Relaxed structures from a DFT study of interstitial H near the interface of amorphous Al2O3 on amorphous In3GaZn2O8

They can include metastable forms and reference structures, such as a clean host or a free molecule. Learned potentials proposed many of the starting structures, and made any amorphous part.

A periodic cell (Al52Ga10HIn30O158Zn20, charge +1), relaxed in r2SCAN:
271
Lattice="11 0 0 0 11 0 0 0 26.1985" pbc="T T T"
O 0.337 10.05 0.22
O 7.536 9.461 0.266
In 8.256 3.505 0.411
In 2.56 3.736 0.671
O 5.556 7.141 0.655
Zn 6.933 0.224 0.832
Zn 3.602 0.33 0.791
O 9.207 5.177 1.063
Ga 5.743 5.255 1.079
In 3.472 7.437 1.115
In 9.393 9.09 1.099
O 5.98 3.187 1.182
O 1.317 7.707 1.177
O 3.862 5.203 1.441
In 0.083 6.009 1.453
Zn 0.064 2.415 1.64
O 9.197 2.234 1.731
O 3.286 9.66 1.754
O 3.31 2.027 1.946
Zn 1.351 9.697 1.954
O 1.045 3.967 2.31
O 9.431 7.486 2.448
O 5.854 0.098 2.462
O 0.883 0.775 2.563
O 8.856 10.521 2.571
In 5.345 2.115 2.825
O 6.506 5.609 2.825
Zn 8.444 5.727 2.766
O 3.937 7.255 3.179
Zn 4.15 5.183 3.432
Ga 10.338 0.086 3.493
Ga 2.343 1.518 3.49
Zn 8.891 2.742 3.546
O 0.245 9.424 3.622
In 4.305 9.438 3.581
O 0.561 6.499 3.655
O 7.186 1.966 3.949
O 9.454 4.508 4.07
Ga 10.191 7.732 4.147
O 6.163 8.892 4.244
In 7.276 10.676 4.151
O 3.54 0.343 4.306
O 4.729 3.519 4.26
Zn 2.313 7.1 4.288
In 0.659 4.428 4.365
O 10.101 1.511 4.589
In 6.41 6.858 4.659
O 2.668 5.275 4.832
O 1.802 2.566 4.917
O 8.544 7.102 5.057
O 2.971 8.671 5.251
Zn 1.212 9.462 5.326
O 8.871 10.145 5.547
In 6.386 2.865 5.653
O 6.868 4.975 5.813
O 10.85 8.109 5.926
O 6.348 0.46 5.972
Zn 4.329 0.492 6.06
In 3.237 3.84 6.136
In 8.986 5.008 6.117
In 9.261 1.025 6.438
O 0.136 4.822 6.395
O 5.241 6.929 6.408
Zn 1.249 1.593 6.563
O 4.605 2.358 6.662
O 8.249 2.928 6.72
O 1.249 10.663 6.78
In 8.848 8.407 6.851
Zn 0.374 6.588 7.114
In 3.88 8.24 7.147
Zn 5.979 5.487 7.507
O 4.311 10.291 7.629
O 10.704 1.806 7.668
O 9.378 6.456 7.717
O 2.223 2.839 7.768
O 1.737 7.812 7.942
O 4.187 4.752 7.975
O 7.163 8.707 8.039
In 6.464 10.708 7.969
Ga 0.913 9.54 8.144
O 8.391 0.51 8.283
In 4.174 2.594 8.736
In 7.932 2.715 8.813
O 10.163 9.253 8.781
O 6.061 1.693 8.959
In 0.504 3.155 9.034
O 7.006 4.697 9.047
O 4.314 7.998 9.242
Zn 8.772 5.627 9.391
O 9.589 3.857 9.675
O 1.761 9.839 9.803
In 3.937 10.111 9.838
In 9.56 0.125 9.946
In 3.854 5.515 9.851
O 3.418 1.15 10.031
Zn 1.874 7.84 9.973
In 6.48 8.069 9.973
O 6.039 10.183 10.19
O 1.99 4.093 10.302
Ga 9.924 8.127 10.33
O 10.993 1.52 10.443
O 8.347 7.235 10.466
O 4.655 3.613 10.65
O 0.239 6.915 10.571
Zn 1.659 0.655 10.69
Zn 6.218 1.155 10.85
O 8.146 1.535 10.76
O 5.565 6.301 10.92
Zn 6.446 4.553 11.062
O 2.81 6.726 11.193
O 9.894 9.628 11.48
Ga 3.111 3.029 11.597
In 9.377 2.822 11.777
In 1.244 5.484 11.894
O 3.734 9.556 12.005
O 2.217 1.578 12.332
O 7.809 4.222 12.336
In 4.456 7.419 12.332
O 10.914 3.958 12.396
H 8.427 7.467 12.536
O 5.437 1.207 12.594
O 6.243 8.47 12.588
O 2.946 4.404 12.801
Zn 5.487 10.288 12.797
O 10.092 1.389 13.311
Ga 10.028 9.208 13.271
O 8.79 7.751 13.397
Ga 0.916 1.52 13.6
O 0.647 8.444 13.733
In 2.508 9.469 13.672
O 0.788 5.735 13.999
Ga 5.903 2.066 14.132
O 5.656 3.913 14.097
Al 7.522 4.23 14.109
Al 10.932 4.237 14.118
O 3.419 7.54 14.051
Zn 3.845 4.552 14.4
O 1.396 0.011 14.537
O 7.689 2.438 14.478
In 7.065 8.414 14.538
O 6.303 10.371 14.633
O 0.941 2.953 14.746
O 9.341 4.565 14.773
O 9.44 9.997 14.826
Al 0.709 7.145 14.956
In 9.135 1.122 15.209
O 7.234 5.777 15.204
O 3.045 9.394 15.745
O 5.221 1.565 15.844
Al 8.932 5.944 15.845
O 10.132 7.278 15.8
O 4.033 5.783 15.943
Al 3.617 7.645 15.896
O 5.586 7.691 15.946
Al 6.119 0.049 16.235
O 1.885 6.887 16.213
O 3.002 3.543 16.279
Al 9.728 8.99 16.297
Al 1.81 10.552 16.269
Al 5.773 5.864 16.36
Al 1.213 2.675 16.506
O 8.03 8.512 16.561
O 10.372 2.098 16.667
Al 2.35 5.205 16.716
O 7.79 0.411 16.761
O 2.03 1.17 16.883
Al 4.541 2.858 16.916
O 0.27 9.732 16.923
O 0.624 4.334 17.049
O 5.761 4.168 17.135
O 8.849 5.11 17.392
O 5.469 9.866 17.379
Al 9.754 3.555 17.466
Al 6.516 8.3 17.475
O 8.027 2.866 17.88
O 6.624 6.41 17.927
O 3.826 7.773 17.875
Al 7.253 4.448 18.088
O 2.57 10.284 18.217
Al 7.889 1.201 18.345
O 4.215 2.041 18.427
Al 4.069 9.431 18.353
O 2.524 5.322 18.467
Al 2.535 1.159 18.715
Al 0.812 9.639 18.674
O 1.408 2.592 18.826
Al 2.688 6.983 18.971
Al 1.089 4.392 19.114
O 6.45 0.598 19.177
O 10.175 3.505 19.228
O 1.303 8.019 19.166
O 6.797 8.559 19.231
O 10.125 9.107 19.268
O 9.314 0.883 19.36
O 10.998 5.767 19.451
O 0.766 0.217 19.583
Al 10.87 1.857 19.574
Al 7.186 6.822 19.675
O 7.488 4.777 19.843
Al 10.639 7.458 19.918
Al 5.069 1.572 19.962
Al 9.406 5.06 20.014
O 8.895 6.833 20.047
O 4.507 9.392 20.146
Al 6.356 10.011 20.298
Al 9.459 10.362 20.276
O 3.346 0.92 20.392
O 3.396 6.807 20.569
O 1.804 4.336 20.922
O 5.898 6.416 20.857
O 5.898 2.87 20.962
O 7.949 10.223 21.08
O 0.416 1.914 21.306
Al 6.099 4.669 21.33
Al 4.795 7.794 21.307
O 5.549 0.401 21.399
Al 0.926 0.198 21.494
Al 3.779 10.528 21.489
O 0.135 7.439 21.631
O 2.068 9.849 21.566
O 9.812 4.645 21.673
Al 2.913 5.52 21.668
O 10.386 10.404 21.758
O 6.137 8.81 21.971
Al 1.35 3.111 22.113
O 4.333 4.592 22.221
Al 6.474 1.716 22.308
Al 1.68 8.17 22.409
Al 0.089 5.771 22.562
O 3.598 8.272 22.605
O 8.139 2.291 22.711
Al 7.528 9.581 22.669
O 7.152 4.864 22.837
O 1.861 6.318 22.837
O 2.742 2.417 23.019
Al 8.784 4.085 23.006
O 3.963 10.923 23.31
O 0.625 4.059 23.362
O 0.992 0.42 23.457
Al 4.113 3.414 23.536
O 8.941 8.893 23.491
Al 10.413 9.989 23.455
O 7.011 0.083 23.596
O 5.562 2.404 23.701
O 9.795 5.894 23.801
Al 2.629 0.862 23.902
O 0.711 8.801 23.879
O 4.958 6.415 24.118
Al 4.101 7.889 24.232
Al 8.486 1.458 24.272
Al 6.511 5.748 24.258
Al 9.202 7.377 24.447
Al 5.386 10.788 24.373
O 9.802 0.307 24.589
O 9.316 3.36 24.625
O 5.345 9.082 24.839
O 7.509 7.101 24.866
Al 0.047 3.838 24.988
O 3.979 3.382 25.321
Al 0.507 0.593 25.379
O 2.777 8.03 25.369
O 2.33 0.611 25.58
Al 5.664 2.586 25.614
O 6.564 4.582 25.593
Al 0.982 8.389 25.643
O 7.434 1.774 25.68
O 10.223 7.758 25.828
O 5.166 0.757 25.85
O 0.436 2.318 25.878
Al 6.509 8.198 25.853
O 0.988 4.938 26.004

A periodic cell (Al52Ga10HIn30O158Zn20, charge +1), relaxed in r2SCAN:
271
Lattice="11 0 0 0 11 0 0 0 26.1985" pbc="T T T"
O 0.33 10.069 0.212
O 7.534 9.477 0.251
In 8.242 3.522 0.397
In 2.553 3.745 0.646
O 5.538 7.163 0.627
Zn 6.926 0.24 0.809
Zn 3.597 0.334 0.775
O 9.219 5.188 1.015
Ga 5.729 5.274 1.049
In 3.463 7.455 1.105
In 9.39 9.108 1.083
O 5.976 3.2 1.154
O 1.312 7.733 1.164
O 3.851 5.218 1.423
In 0.086 6.03 1.423
Zn 0.047 2.422 1.623
O 9.18 2.239 1.71
O 3.272 9.671 1.746
O 3.297 2.031 1.919
Zn 1.336 9.713 1.958
O 1.036 3.978 2.274
O 5.847 0.115 2.436
O 9.442 7.496 2.421
O 0.862 0.789 2.558
O 8.854 10.518 2.579
Zn 8.45 5.735 2.717
In 5.338 2.127 2.791
O 6.516 5.633 2.767
O 3.929 7.262 3.175
Zn 4.122 5.183 3.418
Ga 10.329 0.097 3.502
Ga 2.339 1.53 3.469
Zn 8.869 2.734 3.529
O 0.566 6.511 3.631
O 0.247 9.442 3.644
In 4.277 9.445 3.58
O 7.165 1.97 3.945
O 9.436 4.51 4.017
Ga 10.196 7.74 4.129
In 7.263 10.696 4.141
O 4.703 3.518 4.216
O 6.151 8.92 4.213
O 3.516 0.343 4.295
In 0.643 4.43 4.319
Zn 2.309 7.115 4.3
O 10.049 1.507 4.604
In 6.408 6.888 4.58
O 2.654 5.283 4.83
O 1.769 2.567 4.886
O 8.541 7.129 5.028
O 2.951 8.69 5.26
Zn 1.192 9.492 5.373
In 6.318 2.874 5.63
O 8.836 10.157 5.58
O 6.843 4.993 5.689
O 10.854 8.103 5.921
Zn 4.304 0.493 6.049
O 6.335 0.483 5.979
In 8.955 5.006 6.058
In 3.153 3.864 6.168
O 0.102 4.826 6.319
O 5.184 6.957 6.31
In 9.155 1.047 6.456
Zn 1.187 1.563 6.509
O 4.522 2.365 6.623
O 8.148 2.957 6.746
In 8.87 8.407 6.845
O 1.251 10.633 6.877
Zn 0.393 6.558 7.058
In 3.874 8.248 7.159
Zn 5.86 5.474 7.323
O 10.638 1.874 7.557
O 4.299 10.306 7.638
O 2.123 2.832 7.722
O 9.372 6.438 7.669
O 1.759 7.724 7.953
O 7.18 8.751 8.024
In 6.429 10.76 7.993
O 4.175 4.714 8.084
Ga 0.94 9.462 8.224
O 8.344 0.56 8.362
In 3.992 2.558 8.703
In 7.78 2.775 8.841
O 10.192 9.168 8.837
O 5.939 1.704 8.913
O 6.839 4.814 8.921
In 0.391 3.004 9.076
Zn 8.64 5.593 9.247
O 4.355 8.051 9.28
O 9.471 3.852 9.687
O 1.827 9.677 9.848
Zn 2.301 7.555 9.896
In 6.56 8.171 9.934
In 3.962 10.152 9.862
In 4.848 5.188 10.05
In 9.275 0.093 10.125
O 3.236 1.121 10.055
O 6.081 10.217 10.241
O 10.842 1.373 10.432
O 1.857 3.674 10.394
O 8.529 7.187 10.424
Ga 10.149 8.08 10.381
Zn 1.46 0.424 10.688
O 4.657 3.245 10.727
Zn 5.983 1.678 10.921
O 7.964 1.681 10.857
O 0.591 7.13 11.009
O 3.208 6.27 11.065
O 6.017 6.493 11.156
O 9.786 9.566 11.525
Ga 3.037 2.641 11.557
In 9.268 2.934 11.834
In 1.494 5.208 11.846
O 3.767 9.533 11.973
Zn 7.874 6.363 12.137
In 4.472 7.469 12.298
O 2.117 1.185 12.382
O 10.857 4.004 12.433
O 7.961 4.511 12.572
H 0.711 7.81 12.64
O 5.315 1.222 12.676
O 6.244 8.542 12.67
Zn 5.634 10.351 12.682
O 2.91 3.964 12.858
O 10.005 1.377 13.308
Ga 9.777 9.049 13.285
O 8.679 7.579 13.493
O 0.596 8.31 13.507
Ga 0.817 1.403 13.629
In 2.616 9.639 13.659
O 0.951 5.653 14.011
O 3.337 7.606 13.989
Ga 5.895 2.047 14.193
O 5.679 3.893 14.223
Al 10.968 4.217 14.162
Al 7.526 4.217 14.259
Zn 3.825 4.404 14.392
O 7.701 2.418 14.464
In 7.073 8.463 14.588
O 6.377 10.445 14.65
O 1.254 10.871 14.596
O 0.923 2.857 14.743
O 9.459 9.938 14.848
Al 0.77 7.071 14.936
O 9.438 4.526 14.993
In 9.137 1.102 15.232
O 7.261 5.725 15.314
O 3.094 9.426 15.729
O 10.222 7.282 15.792
O 5.243 1.562 15.913
O 4.022 5.78 15.863
Al 8.956 5.998 15.919
Al 3.628 7.654 15.852
O 5.589 7.682 15.934
O 1.913 6.926 16.22
Al 6.151 0.055 16.273
O 3.008 3.533 16.276
Al 9.757 8.96 16.334
Al 1.813 10.516 16.31
Al 5.746 5.848 16.369
Al 1.218 2.654 16.519
O 8.075 8.422 16.608
O 10.38 2.081 16.702
Al 2.362 5.208 16.685
O 7.832 0.39 16.793
O 2.05 1.148 16.867
Al 4.536 2.861 16.949
O 0.636 4.348 16.995
O 0.281 9.707 16.957
O 5.725 4.184 17.194
Al 9.765 3.608 17.392
O 5.497 9.845 17.379
O 8.87 5.186 17.493
Al 6.524 8.271 17.493
O 8.027 2.901 17.817
O 3.838 7.768 17.855
O 6.591 6.415 17.951
Al 7.25 4.476 18.1
O 2.578 10.267 18.21
Al 7.899 1.245 18.345
Al 4.084 9.422 18.343
O 4.193 2.042 18.448
O 2.53 5.327 18.437
Al 2.525 1.152 18.716
Al 0.822 9.638 18.702
O 1.412 2.607 18.771
Al 2.696 6.985 18.954
Al 1.096 4.403 19.097
O 6.45 0.627 19.159
O 10.184 3.526 19.177
O 1.312 8.019 19.176
O 6.805 8.564 19.242
O 10.133 9.122 19.284
O 9.312 0.91 19.365
O 0.018 5.783 19.445
Al 10.867 1.88 19.529
O 0.782 0.244 19.551
Al 7.188 6.829 19.692
O 7.482 4.776 19.855
Al 10.639 7.465 19.921
Al 5.058 1.578 19.968
Al 9.413 5.067 19.967
O 8.9 6.838 20.034
O 4.507 9.395 20.134
Al 6.353 10.023 20.291
Al 9.449 10.384 20.272
O 3.327 0.919 20.401
O 3.41 6.808 20.55
O 1.818 4.338 20.896
O 5.905 6.424 20.87
O 5.894 2.87 20.962
O 7.942 10.244 21.075
O 0.419 1.939 21.265
Al 6.104 4.67 21.322
Al 4.798 7.798 21.302
O 5.542 0.402 21.384
Al 0.93 0.226 21.474
O 2.05 9.853 21.541
Al 3.767 10.518 21.483
O 9.813 4.659 21.639
Al 2.918 5.527 21.648
O 0.117 7.459 21.634
O 10.386 10.438 21.742
O 6.136 8.821 21.966
Al 1.348 3.125 22.093
O 4.335 4.602 22.207
Al 6.479 1.712 22.302
Al 1.67 8.184 22.395
Al 0.08 5.783 22.539
O 3.592 8.296 22.587
O 8.143 2.304 22.691
Al 7.523 9.597 22.662
O 7.153 4.873 22.827
O 1.858 6.33 22.807
O 2.738 2.436 23.005
Al 8.788 4.104 22.979
O 0.616 4.072 23.339
O 3.953 10.935 23.296
O 0.992 0.447 23.431
Al 10.413 10.012 23.436
Al 4.114 3.425 23.518
O 8.942 8.912 23.476
O 6.999 0.1 23.574
O 5.558 2.41 23.687
O 9.784 5.901 23.78
Al 2.626 0.883 23.886
O 0.713 8.829 23.866
O 4.959 6.44 24.085
Al 6.509 5.769 24.237
Al 4.097 7.91 24.217
Al 8.507 1.502 24.261
Al 9.201 7.391 24.428
Al 5.379 10.805 24.354
O 9.805 0.329 24.574
O 9.315 3.366 24.603
O 7.506 7.122 24.849
O 5.34 9.101 24.823
Al 0.043 3.858 24.969
O 3.977 3.395 25.302
Al 0.505 0.611 25.367
O 2.773 8.045 25.353
O 2.325 0.62 25.562
Al 5.658 2.594 25.593
O 6.558 4.607 25.574
Al 0.98 8.413 25.629
O 7.431 1.79 25.657
O 5.16 0.769 25.834
O 10.224 7.774 25.807
Al 6.503 8.217 25.835
O 0.438 2.338 25.863
O 0.992 4.96 25.975

A periodic cell (Al52Ga10HIn30O158Zn20, charge -1), relaxed in r2SCAN:
271
Lattice="11 0 0 0 11 0 0 0 26.1985" pbc="T T T"
O 7.532 9.466 0.232
O 0.308 10.054 0.186
In 8.237 3.492 0.391
In 2.556 3.767 0.643
O 5.551 7.169 0.637
Zn 3.568 0.353 0.749
Zn 6.914 0.224 0.8
O 9.21 5.156 1.021
Ga 5.739 5.275 1.051
In 3.468 7.463 1.087
O 1.313 7.727 1.126
In 9.385 9.094 1.074
O 5.966 3.174 1.152
O 3.861 5.228 1.417
In 0.077 6.026 1.39
Zn 0.052 2.409 1.606
O 9.183 2.218 1.707
O 3.273 9.689 1.719
O 3.299 2.043 1.891
Zn 1.338 9.707 1.931
O 1.039 3.974 2.242
O 5.867 0.093 2.434
O 9.475 7.465 2.383
O 0.882 0.793 2.556
O 8.867 10.49 2.585
Zn 8.47 5.704 2.742
In 5.333 2.102 2.803
O 6.529 5.638 2.765
O 3.954 7.297 3.143
Zn 4.192 5.223 3.425
Ga 10.346 0.082 3.505
Ga 2.364 1.544 3.455
Zn 8.901 2.709 3.538
In 4.33 9.488 3.533
O 0.623 6.515 3.572
O 0.271 9.436 3.606
O 7.174 1.966 3.928
O 9.478 4.487 4.023
Ga 10.235 7.721 4.094
O 4.749 3.539 4.198
O 6.18 8.949 4.236
In 7.311 10.714 4.185
O 3.633 0.43 4.257
In 0.703 4.462 4.293
Zn 2.354 7.149 4.297
O 10.037 1.473 4.607
In 6.481 6.915 4.598
O 2.718 5.312 4.816
O 1.815 2.608 4.851
O 8.59 7.152 4.98
O 2.992 8.779 5.19
Zn 1.208 9.504 5.366
In 6.353 2.907 5.613
O 8.883 10.181 5.62
O 6.914 5.019 5.689
O 10.907 8.092 5.847
Zn 4.388 0.527 6.049
O 6.416 0.519 6.023
In 9.04 4.933 6.085
In 3.179 3.908 6.197
O 0.209 4.913 6.273
O 5.167 6.927 6.25
Zn 1.204 1.618 6.464
In 9.22 1.034 6.551
O 4.57 2.405 6.62
O 8.121 2.954 6.776
O 1.121 10.712 6.827
In 8.961 8.411 6.853
Zn 0.46 6.618 7.063
In 3.95 8.314 7.098
O 10.618 2.313 7.25
Zn 5.888 5.485 7.306
O 9.392 6.404 7.606
O 4.367 10.352 7.626
O 2.186 2.803 7.731
O 1.88 7.812 7.793
O 7.196 8.755 7.929
In 6.532 10.799 8.047
O 4.204 4.724 8.087
Ga 0.968 9.508 8.196
O 8.446 0.624 8.518
O 10.256 9.005 8.643
In 4.048 2.547 8.712
In 7.809 2.815 8.877
O 6.858 4.86 8.929
O 5.983 1.734 8.985
In 0.399 2.985 9.004
Zn 8.652 5.691 9.226
O 4.432 8.052 9.203
O 9.521 3.963 9.676
Zn 2.369 7.569 9.759
In 6.612 8.155 9.843
O 1.927 9.642 9.78
O 0.004 1.099 9.879
In 4.049 10.139 9.89
O 3.335 1.111 10.066
In 4.877 5.252 10.05
O 6.169 10.183 10.218
Ga 10.2 8.12 10.311
O 1.705 3.714 10.424
O 8.547 7.24 10.414
In 9.238 0.304 10.495
O 0.605 6.975 10.498
Zn 1.558 0.385 10.626
O 4.584 3.318 10.753
Zn 5.982 1.802 10.998
O 7.986 1.97 10.954
O 3.252 6.347 11.04
O 6.042 6.569 11.147
O 9.908 9.557 11.462
Ga 2.926 2.753 11.561
In 1.461 5.389 11.707
In 9.288 3.536 11.789
O 3.785 9.542 12.015
H 10.489 2.331 12.25
O 1.987 1.293 12.278
Zn 7.921 6.658 12.259
In 4.523 7.486 12.35
O 5.38 1.217 12.71
O 7.884 4.761 12.697
O 10.706 4.923 12.667
O 2.784 4.101 12.842
O 6.263 8.525 12.842
Zn 5.582 10.326 12.815
O 10.018 0.351 13.377
Ga 9.999 9.344 13.44
Ga 0.637 1.298 13.505
O 8.815 7.821 13.52
In 2.485 9.481 13.663
O 0.614 8.408 13.864
O 3.353 7.553 14.016
Ga 5.969 2.027 14.234
O 5.694 3.864 14.262
Zn 3.827 4.421 14.342
Al 10.941 4.409 14.325
Al 7.549 4.259 14.37
O 7.8 2.423 14.457
O 1.45 0.015 14.592
O 0.614 2.789 14.607
In 7.254 8.587 14.7
O 6.406 10.527 14.704
O 1.195 5.5 14.85
O 9.392 4.583 15.206
Al 0.779 7.193 15.167
O 9.258 9.785 15.204
In 9.074 0.927 15.286
O 7.218 5.698 15.449
O 3.193 9.483 15.734
O 3.972 5.79 15.836
O 5.201 1.582 15.93
Al 3.669 7.704 15.869
O 5.6 7.689 15.947
O 2.896 3.513 16.147
O 10.256 7.222 16.077
Al 8.845 6.118 16.173
Al 6.076 0.076 16.328
Al 1.874 10.549 16.279
Al 1.1 2.599 16.365
Al 5.665 5.835 16.396
O 1.983 7.165 16.445
Al 2.211 5.258 16.471
Al 9.762 8.869 16.637
O 10.284 1.998 16.684
O 8.078 8.112 16.782
O 7.74 0.361 16.877
O 1.982 1.182 16.912
Al 4.411 2.878 16.915
O 0.361 9.716 16.943
O 0.521 4.189 17.075
O 5.614 4.169 17.216
Al 9.685 3.569 17.352
O 5.491 9.842 17.425
Al 6.425 8.197 17.542
O 8.802 5.165 17.682
O 7.924 2.888 17.809
O 3.947 7.772 17.919
O 6.472 6.35 18.027
Al 7.134 4.45 18.142
O 2.59 10.305 18.24
O 2.459 5.291 18.287
Al 7.836 1.248 18.382
O 4.137 2.058 18.445
Al 4.073 9.433 18.372
Al 2.494 1.183 18.723
Al 0.855 9.633 18.665
Al 2.656 6.947 18.814
O 1.373 2.559 18.929
Al 1.058 4.356 18.985
O 10.062 9.074 19.104
O 6.389 0.629 19.2
O 10.087 3.457 19.171
O 1.298 8.017 19.18
O 6.74 8.53 19.283
O 9.255 0.88 19.378
O 10.989 5.744 19.389
O 0.694 0.176 19.585
Al 10.809 1.86 19.564
Al 7.142 6.797 19.721
O 7.392 4.749 19.902
Al 9.363 5.032 19.867
Al 10.616 7.421 19.856
Al 5.003 1.584 19.97
O 8.866 6.816 20.009
O 4.473 9.409 20.16
Al 9.44 10.322 20.209
Al 6.319 10.015 20.304
O 3.292 0.923 20.418
O 3.371 6.777 20.461
O 1.78 4.33 20.865
O 5.87 6.425 20.923
O 5.828 2.866 20.973
O 7.934 10.193 21.048
O 0.346 1.886 21.315
Al 6.064 4.665 21.329
Al 4.745 7.794 21.251
O 5.508 0.4 21.41
Al 0.884 0.179 21.463
Al 3.743 10.526 21.487
O 9.763 4.657 21.582
Al 2.877 5.521 21.586
O 0.076 7.447 21.578
O 2.039 9.838 21.554
O 10.363 10.335 21.705
Al 1.317 3.108 22.046
O 6.085 8.826 21.977
O 4.286 4.603 22.207
Al 6.438 1.717 22.292
Al 1.635 8.15 22.356
Al 0.037 5.757 22.467
O 3.558 8.226 22.564
Al 7.499 9.577 22.644
O 8.107 2.29 22.666
O 7.119 4.848 22.835
O 1.809 6.308 22.756
Al 8.766 4.095 22.941
O 2.697 2.414 22.996
O 0.572 4.047 23.296
O 3.918 10.905 23.306
O 0.951 0.387 23.434
Al 10.386 9.975 23.416
Al 4.071 3.415 23.507
O 8.909 8.887 23.47
O 6.988 0.085 23.57
O 5.525 2.403 23.685
O 9.762 5.883 23.738
O 0.677 8.779 23.84
Al 2.583 0.859 23.871
O 4.936 6.409 24.141
Al 8.468 1.477 24.232
Al 6.491 5.745 24.243
Al 4.086 7.888 24.192
Al 5.362 10.789 24.34
Al 9.189 7.365 24.408
O 9.764 0.303 24.544
O 9.281 3.358 24.575
O 7.497 7.097 24.842
O 5.331 9.083 24.806
Al 0.017 3.839 24.933
Al 0.462 0.595 25.341
O 3.956 3.389 25.294
O 2.766 8.05 25.33
O 2.285 0.629 25.55
O 7.413 1.772 25.645
Al 5.638 2.586 25.59
O 6.551 4.59 25.583
Al 0.969 8.393 25.601
O 5.143 0.755 25.819
O 0.377 2.317 25.834
O 10.212 7.747 25.79
Al 6.499 8.205 25.817
O 0.974 4.939 25.94
